Relaxed point defects in ScHf5N5 (C2/m)

Each is one defect in a periodic cell, named by the atoms that it adds and removes. Nearby atoms may have rearranged, and its site needn't be the most stable one. Unless it was free, the lattice is the bulk crystal's, which may come from another functional.

Ga in place of one Hf atom (GaHf29N30Sc6), relaxed in r2SCAN:
66
Lattice="-3.0054 6.8058 -6.031 -6.0108 0 -12.062 -10.0875 0 -0.0012" pbc="T T T"
Hf -18.088 4.584 -16.095
N -13.037 4.557 -16.088
Hf -15.075 4.515 -15.077
N -12.057 2.287 -14.06
Hf -7.051 2.275 -14.058
Hf -12.062 4.584 -14.059
N -7.027 4.557 -14.064
Hf -14.05 2.271 -13.051
N -14.045 4.537 -13.051
N -9.009 2.284 -13.042
Hf -9.008 4.582 -13.043
N -6.014 2.245 -12.05
Sc -11.045 2.291 -12.079
N -11.044 4.565 -12.072
Sc -6.013 4.519 -12.043
N -8.134 0.002 -11.198
Hf -13.045 0.002 -11.1
Hf -8.049 2.228 -11.079
N -13.1 2.273 -11.072
Hf -13.095 4.539 -11.072
N -8.049 4.526 -11.08
N -14.968 0.002 -10.082
Hf -10.038 0.002 -10.083
Hf -15.083 2.226 -10.064
N -10.031 2.253 -10.057
N -15.088 4.523 -10.063
Hf -10.007 4.535 -10.064
Ga -7.027 0.002 -9.045
Hf -12.07 2.295 -9.046
Hf -7.026 4.497 -9.045
N -9.174 0.002 -8.009
Hf -4.014 0.002 -8.008
Hf -9.056 2.226 -8.028
N -4.021 2.253 -8.033
N -9.052 4.523 -8.029
Hf -4.046 4.535 -8.027
Hf -11.095 0.002 -6.992
Hf -6.003 2.228 -7.012
N -11.04 2.273 -7.02
Hf -11.045 4.539 -7.02
N -6.003 4.526 -7.011
N -5.918 0.002 -6.894
Sc -8.036 0.002 -6.024
N -3.007 0.002 -6.008
N -8.038 2.245 -6.041
Sc -3.007 2.291 -6.012
Sc -8.04 4.519 -6.048
N -3.009 4.565 -6.019
N -10.091 0.002 -5.043
Hf -5.002 0.002 -4.961
Hf -10.09 2.271 -5.041
N -5.044 2.284 -5.049
N -10.095 4.537 -5.041
Hf -5.044 4.582 -5.047
Hf -12.061 0.002 -4.027
N -7.037 0.002 -4.025
N -12.083 2.287 -4.032
Hf -7.001 2.275 -4.032
Hf -9.064 0.002 -3.015
Hf -4.021 2.313 -3.014
Hf -6.068 0.002 -2.003
N -1.005 0.002 -2.004
Hf -3.041 0.002 -1.069
N -8.038 0.002 -0.987
N -5.035 0.002 -0.021
Sc -0.006 0.002 -0.004
